Relaxed structures from a DFT study of AlH2I adsorbed on Al-terminated γ-TiAl(110)

They can include metastable forms and reference structures, such as a clean host or a free molecule. Learned potentials proposed many of the starting structures, and made any amorphous part.

A slab (Al49H2ITi36), relaxed in rev-vdW-DF2 with the first 48 atoms held:
88
Lattice="12.1905 0 0 -4.0635 11.2331 0 0 0 25" pbc="T T F"
Al 0 1.404 6
Al 4.064 1.404 6
Al 8.127 1.404 6
Al 0 4.212 6
Al 4.064 4.212 6
Al 8.127 4.212 6
Al 0 7.021 6
Al 4.064 7.021 6
Al 8.127 7.021 6
Al 0 9.829 6
Al 4.064 9.829 6
Al 8.127 9.829 6
Ti 2.032 0 7.404
Ti 6.095 0 7.404
Ti 10.159 0 7.404
Ti 2.032 2.808 7.404
Ti 6.095 2.808 7.404
Ti 10.159 2.808 7.404
Ti -2.032 5.617 7.404
Ti 2.032 5.617 7.404
Ti 6.095 5.617 7.404
Ti -2.032 8.425 7.404
Ti 2.032 8.425 7.404
Ti 6.095 8.425 7.404
Al 0 1.404 8.808
Al 4.064 1.404 8.808
Al 8.127 1.404 8.808
Al 0 4.212 8.808
Al 4.064 4.212 8.808
Al 8.127 4.212 8.808
Al 0 7.021 8.808
Al 4.064 7.021 8.808
Al 8.127 7.021 8.808
Al 0 9.829 8.808
Al 4.064 9.829 8.808
Al 8.127 9.829 8.808
Ti 2.032 0 10.212
Ti 6.095 0 10.212
Ti 10.159 0 10.212
Ti 2.032 2.808 10.212
Ti 6.095 2.808 10.212
Ti 10.159 2.808 10.212
Ti -2.032 5.617 10.212
Ti 2.032 5.617 10.212
Ti 6.095 5.617 10.212
Ti -2.032 8.425 10.212
Ti 2.032 8.425 10.212
Ti 6.095 8.425 10.212
Al 0.001 1.405 11.634
Al 4.064 1.41 11.639
Al 8.126 1.401 11.634
Al -0.001 4.21 11.632
Al 4.066 4.212 11.645
Al 8.13 4.21 11.642
Al -0.001 7.022 11.632
Al 4.066 7.02 11.644
Al 8.13 7.024 11.642
Al 0.002 9.83 11.635
Al 4.062 9.823 11.638
Al 8.128 9.829 11.634
Ti 6.089 0.001 13.045
Ti 10.156 0 13.036
Ti 10.175 2.81 13.032
Ti -2.013 8.422 13.035
Ti -2.024 11.231 13.042
Ti 2.015 2.816 13.06
Ti 6.109 2.81 13.072
Ti -2.033 5.617 13.051
Ti 2.018 5.615 13.056
Ti 6.11 5.615 13.071
Ti 2.018 8.418 13.06
Ti 6.106 8.421 13.07
Al -0.002 1.404 14.37
Al 4.062 1.41 14.364
Al 8.134 1.386 14.357
Al 0.005 4.215 14.397
Al 4.063 4.216 14.376
Al 0.008 7.014 14.394
Al 4.064 7.015 14.376
Al -0.002 9.829 14.374
Al 4.062 9.824 14.361
Al 8.134 9.843 14.355
Al 8.039 4.16 14.51
Al 8.043 7.072 14.506
Al 9.84 5.612 15.722
H 8.616 4.404 16.166
H 8.617 6.818 16.164
I -0.626 5.609 17.628

A slab (Al49H2ITi36), relaxed in rev-vdW-DF2 with the first 48 atoms held:
88
Lattice="12.1905 0 0 -4.0635 11.2331 0 0 0 25" pbc="T T F"
Al 0 1.404 6
Al 4.064 1.404 6
Al 8.127 1.404 6
Al 0 4.212 6
Al 4.064 4.212 6
Al 8.127 4.212 6
Al 0 7.021 6
Al 4.064 7.021 6
Al 8.127 7.021 6
Al 0 9.829 6
Al 4.064 9.829 6
Al 8.127 9.829 6
Ti 2.032 0 7.404
Ti 6.095 0 7.404
Ti 10.159 0 7.404
Ti 2.032 2.808 7.404
Ti 6.095 2.808 7.404
Ti 10.159 2.808 7.404
Ti -2.032 5.617 7.404
Ti 2.032 5.617 7.404
Ti 6.095 5.617 7.404
Ti -2.032 8.425 7.404
Ti 2.032 8.425 7.404
Ti 6.095 8.425 7.404
Al 0 1.404 8.808
Al 4.064 1.404 8.808
Al 8.127 1.404 8.808
Al 0 4.212 8.808
Al 4.064 4.212 8.808
Al 8.127 4.212 8.808
Al 0 7.021 8.808
Al 4.064 7.021 8.808
Al 8.127 7.021 8.808
Al 0 9.829 8.808
Al 4.064 9.829 8.808
Al 8.127 9.829 8.808
Ti 2.032 0 10.212
Ti 6.095 0 10.212
Ti 10.159 0 10.212
Ti 2.032 2.808 10.212
Ti 6.095 2.808 10.212
Ti 10.159 2.808 10.212
Ti -2.032 5.617 10.212
Ti 2.032 5.617 10.212
Ti 6.095 5.617 10.212
Ti -2.032 8.425 10.212
Ti 2.032 8.425 10.212
Ti 6.095 8.425 10.212
Al 0.004 1.42 11.643
Al 4.066 1.387 11.614
Al 8.136 1.418 11.645
Al 4.065 4.216 11.605
Al -0.006 7.005 11.643
Al 8.132 7.007 11.644
Al 4.056 7.052 11.613
Al -0.005 9.813 11.632
Al 8.134 9.827 11.633
Al 4.064 9.85 11.637
Al 0.001 4.205 11.652
Al 8.118 4.208 11.665
Ti 10.195 0.023 13.027
Ti 2.105 2.799 13.008
Ti 6.043 2.8 13.037
Ti 2.091 5.632 13.021
Ti 6.011 5.663 13.009
Ti 2.029 8.438 13.044
Ti 6.089 8.454 13.034
Ti -2.019 11.213 13.027
Ti 10.156 5.565 13.127
Ti -2.031 8.382 13.053
Ti 1.995 11.225 13.054
Ti 10.15 2.828 13.231
Al 8.045 1.407 14.344
Al 8.094 7.016 14.349
Al 0.094 1.401 14.351
Al 4.052 1.387 14.361
Al 0.224 4.211 14.376
Al 4.068 4.224 14.366
Al 0.031 6.992 14.364
Al 4.059 7.064 14.362
Al -0.011 9.801 14.367
Al 8.134 9.83 14.364
Al 4.073 9.862 14.353
Al 7.727 4.29 14.527
H 9.617 2.418 14.98
Al 10.027 4.205 15.58
H 8.341 4.131 16.149
I -0.911 4.239 17.796

A slab (Al49H2ITi36), relaxed in rev-vdW-DF2 with the first 48 atoms held:
88
Lattice="12.1905 0 0 -4.0635 11.2331 0 0 0 25" pbc="T T F"
Al 0 1.404 6
Al 4.064 1.404 6
Al 8.127 1.404 6
Al 0 4.212 6
Al 4.064 4.212 6
Al 8.127 4.212 6
Al 0 7.021 6
Al 4.064 7.021 6
Al 8.127 7.021 6
Al 0 9.829 6
Al 4.064 9.829 6
Al 8.127 9.829 6
Ti 2.032 0 7.404
Ti 6.095 0 7.404
Ti 10.159 0 7.404
Ti 2.032 2.808 7.404
Ti 6.095 2.808 7.404
Ti 10.159 2.808 7.404
Ti -2.032 5.617 7.404
Ti 2.032 5.617 7.404
Ti 6.095 5.617 7.404
Ti -2.032 8.425 7.404
Ti 2.032 8.425 7.404
Ti 6.095 8.425 7.404
Al 0 1.404 8.808
Al 4.064 1.404 8.808
Al 8.127 1.404 8.808
Al 0 4.212 8.808
Al 4.064 4.212 8.808
Al 8.127 4.212 8.808
Al 0 7.021 8.808
Al 4.064 7.021 8.808
Al 8.127 7.021 8.808
Al 0 9.829 8.808
Al 4.064 9.829 8.808
Al 8.127 9.829 8.808
Ti 2.032 0 10.212
Ti 6.095 0 10.212
Ti 10.159 0 10.212
Ti 2.032 2.808 10.212
Ti 6.095 2.808 10.212
Ti 10.159 2.808 10.212
Ti -2.032 5.617 10.212
Ti 2.032 5.617 10.212
Ti 6.095 5.617 10.212
Ti -2.032 8.425 10.212
Ti 2.032 8.425 10.212
Ti 6.095 8.425 10.212
Al 0.004 1.413 11.639
Al 4.058 1.395 11.632
Al 8.13 1.404 11.631
Al 0.001 4.224 11.646
Al 4.061 4.214 11.633
Al 8.128 4.213 11.633
Al 4.066 7.017 11.635
Al 8.124 7.018 11.636
Al -0.002 9.813 11.647
Al 4.066 9.83 11.629
Al 8.126 9.833 11.631
Al 0 7.027 11.66
Ti 10.162 0.01 13.033
Ti 6.088 2.794 13.002
Ti 6.095 5.612 13.042
Ti 6.095 8.421 13.011
Ti -2.026 11.228 13.05
Ti 2.025 11.222 13.039
Ti 2.041 2.82 13.058
Ti 10.157 2.826 13.058
Ti 2.055 5.631 13.08
Ti 10.135 5.632 13.08
Ti -2.089 8.418 13.094
Ti 2.091 8.415 13.092
Al 0 1.417 14.359
Al 4.072 1.401 14.363
Al 8.119 1.414 14.354
Al 0.002 4.23 14.373
Al 4.073 4.204 14.365
Al 8.114 4.202 14.366
Al 0.001 7.031 14.382
Al 0.001 9.812 14.364
Al 4.086 9.854 14.363
Al 8.104 9.854 14.364
Al 4.024 7.048 14.549
Al 8.169 7.048 14.548
Al 6.098 5.97 15.742
H 4.728 6.977 16.194
H 7.465 6.984 16.189
I 6.122 4.216 17.619

A slab (Al49H2ITi36), relaxed in rev-vdW-DF2 with the first 48 atoms held:
88
Lattice="12.1905 0 0 -4.0635 11.2331 0 0 0 25" pbc="T T F"
Al 0 1.404 6
Al 4.064 1.404 6
Al 8.127 1.404 6
Al 0 4.212 6
Al 4.064 4.212 6
Al 8.127 4.212 6
Al 0 7.021 6
Al 4.064 7.021 6
Al 8.127 7.021 6
Al 0 9.829 6
Al 4.064 9.829 6
Al 8.127 9.829 6
Ti 2.032 0 7.404
Ti 6.095 0 7.404
Ti 10.159 0 7.404
Ti 2.032 2.808 7.404
Ti 6.095 2.808 7.404
Ti 10.159 2.808 7.404
Ti -2.032 5.617 7.404
Ti 2.032 5.617 7.404
Ti 6.095 5.617 7.404
Ti -2.032 8.425 7.404
Ti 2.032 8.425 7.404
Ti 6.095 8.425 7.404
Al 0 1.404 8.808
Al 4.064 1.404 8.808
Al 8.127 1.404 8.808
Al 0 4.212 8.808
Al 4.064 4.212 8.808
Al 8.127 4.212 8.808
Al 0 7.021 8.808
Al 4.064 7.021 8.808
Al 8.127 7.021 8.808
Al 0 9.829 8.808
Al 4.064 9.829 8.808
Al 8.127 9.829 8.808
Ti 2.032 0 10.212
Ti 6.095 0 10.212
Ti 10.159 0 10.212
Ti 2.032 2.808 10.212
Ti 6.095 2.808 10.212
Ti 10.159 2.808 10.212
Ti -2.032 5.617 10.212
Ti 2.032 5.617 10.212
Ti 6.095 5.617 10.212
Ti -2.032 8.425 10.212
Ti 2.032 8.425 10.212
Ti 6.095 8.425 10.212
Al 0.003 1.407 11.636
Al 4.061 1.408 11.635
Al -0.001 4.212 11.633
Al 4.066 4.211 11.633
Al 8.126 4.201 11.646
Al -0.002 7.021 11.631
Al 4.069 7.03 11.632
Al 8.123 7.012 11.639
Al -0.003 9.828 11.629
Al 4.065 9.845 11.647
Al 8.128 9.825 11.631
Al 8.127 1.398 11.659
Ti 2.033 0.004 13.01
Ti 2.032 2.813 13.042
Ti 2.039 5.631 13.002
Ti -2.034 8.415 13.033
Ti 2.039 8.437 13.04
Ti 6.09 8.431 13.049
Ti 6.036 0.01 13.092
Ti 10.216 0.007 13.093
Ti 6.072 2.794 13.08
Ti 10.183 2.793 13.08
Ti 6.087 5.606 13.057
Ti 10.16 5.599 13.057
Al 8.126 1.394 14.382
Al 0.014 4.224 14.366
Al 4.055 4.221 14.367
Al 8.125 4.195 14.372
Al 0.008 7.011 14.355
Al 4.055 7.024 14.363
Al 8.127 7.009 14.358
Al -0.023 9.805 14.364
Al 4.062 9.847 14.364
Al 8.15 9.805 14.363
Al -0.041 1.378 14.548
Al 4.104 1.376 14.549
Al 2.031 2.457 15.741
H 0.663 1.446 16.191
H 3.4 1.449 16.192
I 2.027 4.217 17.612

A slab (Al49H2ITi36), relaxed in rev-vdW-DF2 with the first 48 atoms held:
88
Lattice="12.1905 0 0 -4.0635 11.2331 0 0 0 25" pbc="T T F"
Al 0 1.404 6
Al 4.064 1.404 6
Al 8.127 1.404 6
Al 0 4.212 6
Al 4.064 4.212 6
Al 8.127 4.212 6
Al 0 7.021 6
Al 4.064 7.021 6
Al 8.127 7.021 6
Al 0 9.829 6
Al 4.064 9.829 6
Al 8.127 9.829 6
Ti 2.032 0 7.404
Ti 6.095 0 7.404
Ti 10.159 0 7.404
Ti 2.032 2.808 7.404
Ti 6.095 2.808 7.404
Ti 10.159 2.808 7.404
Ti -2.032 5.617 7.404
Ti 2.032 5.617 7.404
Ti 6.095 5.617 7.404
Ti -2.032 8.425 7.404
Ti 2.032 8.425 7.404
Ti 6.095 8.425 7.404
Al 0 1.404 8.808
Al 4.064 1.404 8.808
Al 8.127 1.404 8.808
Al 0 4.212 8.808
Al 4.064 4.212 8.808
Al 8.127 4.212 8.808
Al 0 7.021 8.808
Al 4.064 7.021 8.808
Al 8.127 7.021 8.808
Al 0 9.829 8.808
Al 4.064 9.829 8.808
Al 8.127 9.829 8.808
Ti 2.032 0 10.212
Ti 6.095 0 10.212
Ti 10.159 0 10.212
Ti 2.032 2.808 10.212
Ti 6.095 2.808 10.212
Ti 10.159 2.808 10.212
Ti -2.032 5.617 10.212
Ti 2.032 5.617 10.212
Ti 6.095 5.617 10.212
Ti -2.032 8.425 10.212
Ti 2.032 8.425 10.212
Ti 6.095 8.425 10.212
Al 0.016 1.417 11.627
Al 4.036 1.402 11.616
Al 0.009 4.22 11.635
Al 4.056 4.221 11.628
Al 8.123 4.197 11.641
Al -0.001 7.021 11.636
Al 4.068 7.038 11.639
Al 8.123 7.005 11.631
Al -0.005 9.826 11.631
Al 4.069 9.845 11.643
Al 8.134 9.823 11.622
Al 8.124 1.398 11.662
Ti 2.021 0.011 13.033
Ti 10.247 0.009 13.045
Ti 6.032 2.802 13.02
Ti 2.041 5.647 13.04
Ti 6.089 5.608 13.05
Ti -2.065 8.404 13.03
Ti 2.039 8.448 13.048
Ti 6.035 0.007 13.07
Ti 2.056 2.82 13.058
Ti 10.213 2.803 13.063
Ti 10.155 5.594 13.053
Ti 6.129 8.438 13.052
H 5.591 1.41 14.165
Al -0.111 9.799 14.338
Al 0.039 1.418 14.378
Al 8.229 1.392 14.381
Al 0.025 4.23 14.366
Al 4.048 4.239 14.373
Al 8.111 4.164 14.355
Al -0.007 7.025 14.354
Al 8.124 6.994 14.367
Al 4.067 7.052 14.368
Al 8.152 9.825 14.365
Al 4.14 9.858 14.353
Al 3.811 1.423 14.645
Al 1.863 11.194 15.701
H 4.669 1.168 16.189
I 2.562 10.167 17.908
